Relaxed surfaces of CuGaBe2Se4 (I-4)

Miller indices refer to the conventional cell with roughly a = 5.4 Å, c = 10.6 Å. A slab's termination, or an adsorbate's site, needn't be the most stable one. Unless it was free, the lattice is the bulk crystal's, which may come from another functional.

A (102) slab (12 Be, 6 Cu, 6 Ga and 24 Se atoms), relaxed in r2SCAN with the first 16 atoms held:
48
Lattice="5.3758 0 0 0 15.1658 0 0 0 23.816" pbc="T T F"
Se 1.354 3.846 10.861
Cu 2.688 1.866 10.976
Be 2.688 5.658 10.976
Se 1.484 7.562 10.998
Be 2.688 9.449 10.976
Ga 2.688 13.241 10.976
Se 1.204 15.158 10.984
Se 1.334 11.23 11.059
Se 4.041 9.523 12.757
Ga 0 3.752 12.871
Se 3.892 5.67 12.88
Cu 0 7.544 12.871
Be 0 11.335 12.871
Se 4.172 13.239 12.893
Be 0 15.126 12.871
Se 4.022 1.742 12.955
Se 1.487 11.393 6.89
Se 1.246 7.774 6.977
Se 1.167 3.762 7.1
Se 1.23 14.989 7.211
Cu 2.272 5.767 7.611
Be 2.289 9.565 7.646
Be 2.335 13.148 7.675
Ga 2.309 1.854 7.796
Cu 0.194 11.33 8.904
Be 0.044 3.839 9.024
Ga 0.032 7.574 9.012
Se 4.059 13.265 8.993
Se 4.238 1.873 9.137
Se 4.032 5.571 9.148
Se 3.933 9.528 9.115
Be 5.346 15.086 9.075
Se 1.266 11.405 14.743
Se 1.372 15.159 14.654
Be 2.683 1.892 14.832
Se 1.467 3.754 14.808
Se 1.358 7.406 14.82
Ga 2.662 9.415 14.758
Be 2.765 5.61 14.865
Cu 2.886 13.274 14.963
Be 5.016 7.497 16.121
Ga 4.869 15.022 16.145
Cu 4.94 3.719 16.204
Be 5.049 11.281 16.182
Se 3.934 5.774 16.695
Se 4.086 9.418 16.716
Se 3.737 1.796 16.78
Se 4.091 12.996 17.046

A (110) slab (12 Be, 6 Cu, 6 Ga and 24 Se atoms), relaxed in r2SCAN:
48
Lattice="7.6025 0 0 0 10.696 0 0 0 25.5438" pbc="T T F"
Se 3.751 9.453 7.068
Ga 1.226 9.217 7.525
Se 5.481 3.272 7.653
Be 3.784 7.683 8.239
Se 2.056 1.465 8.695
Se 5.873 6.838 8.692
Be 3.761 0.067 8.859
Se 1.957 6.768 8.937
Cu 0.133 0.128 9.013
Be 6.267 4.679 9.042
Se 5.671 1.35 9.105
Cu 3.971 5.44 9.244
Ga 1.832 2.574 10.763
Se 7.415 3.989 10.78
Be 2.029 7.992 10.798
Ga 5.737 8.025 10.842
Se 3.772 9.457 10.773
Se 0.155 9.368 10.912
Be 5.694 2.584 11.008
Se 3.862 3.941 11.049
Cu 0.044 5.364 12.723
Se 2.024 6.686 12.666
Cu 3.757 0.016 12.821
Se 5.789 1.253 12.756
Be 3.766 5.319 12.79
Se 5.615 6.601 12.788
Be 0.035 10.667 12.754
Se 1.778 1.338 12.878
Be 5.71 7.932 14.535
Se 7.542 9.289 14.495
Se 3.646 4.02 14.632
Be 1.773 2.644 14.746
Ga 5.667 2.677 14.702
Se 0.03 4.109 14.771
Ga 1.969 7.922 14.781
Se 3.989 9.337 14.763
Cu 7.433 0.092 16.3
Se 5.733 6.698 16.439
Cu 3.668 5.476 16.531
Be 5.137 10.027 16.502
Se 1.844 1.42 16.607
Be 0.04 5.415 16.685
Se 1.746 6.813 16.848
Se 5.53 1.49 16.852
Be 0.017 2.335 17.305
Se 5.923 8.62 17.891
Ga 2.575 3.869 18.019
Se 0.05 4.105 18.475

A (103) slab (8 Be, 4 Cu, 4 Ga and 16 Se atoms), relaxed in r2SCAN with the first 12 atoms held:
32
Lattice="5.3758 0 0 -2.6879 9.676 0 0 0 25.6663" pbc="T T F"
Be 2.688 8.914 10.784
Se 4.172 1.101 11.179
Be 0 2.956 11.527
Se 4.022 4.686 11.958
Ga 0 6.674 12.27
Se -1.484 8.553 12.654
Cu 2.688 0.716 13.012
Se 1.354 2.68 13.288
Be 2.688 4.434 13.755
Se 1.484 6.297 14.15
Be 2.688 8.152 14.498
Se 4.022 0.206 14.929
Se 3.812 2.146 7.205
Cu -0.106 0.536 7.735
Se -1.216 5.648 7.849
Be -0.431 3.722 8.255
Be -0.268 7.15 8.942
Se -1.293 9.111 8.991
Ga 2.731 1.501 9.268
Se 1.225 3.39 9.681
Cu 2.902 5.199 9.862
Se 1.402 7.099 10.304
Ga 0.02 2.147 15.293
Se 3.965 4.114 15.581
Cu 0.145 5.934 16.182
Se -1.335 7.86 16.245
Be 2.679 0.021 16.836
Be 2.379 3.771 17.013
Se 1.402 1.856 17.213
Ga 2.155 7.497 17.73
Se 1.411 5.306 18.14
Se 1.053 9.26 18.664

A (101) slab (6 Be, 3 Cu, 3 Ga and 12 Se atoms), relaxed in r2SCAN with the first 8 atoms held:
24
Lattice="5.3758 0 0 -2.6879 5.9855 0 0 0 27.9482" pbc="T T F"
Se 1.204 1.797 11.873
Ga 0 5.961 12.473
Se -1.354 4.08 13.188
Be 0 2.364 13.673
Se 4.172 0.581 14.292
Be 2.688 4.753 14.874
Se 1.354 2.999 15.34
Cu 2.688 1.157 16.075
Se 1.291 4.347 7.077
Ga 2.287 2.628 8.19
Se 1.254 0.512 8.295
Be 0.034 4.863 8.767
Se -1.128 3.007 9.499
Be -0.002 1.13 10.02
Se 1.332 5.418 10.566
Cu 2.693 3.561 11.215
Se -1.486 5.381 16.706
Ga -0.021 3.558 17.222
Se 4.061 1.619 18.004
Be -2.588 5.92 18.568
Se 1.577 4.054 19.064
Be 2.366 2.022 19.275
Cu -0.057 5.104 20.157
Se 1.11 0.717 20.4
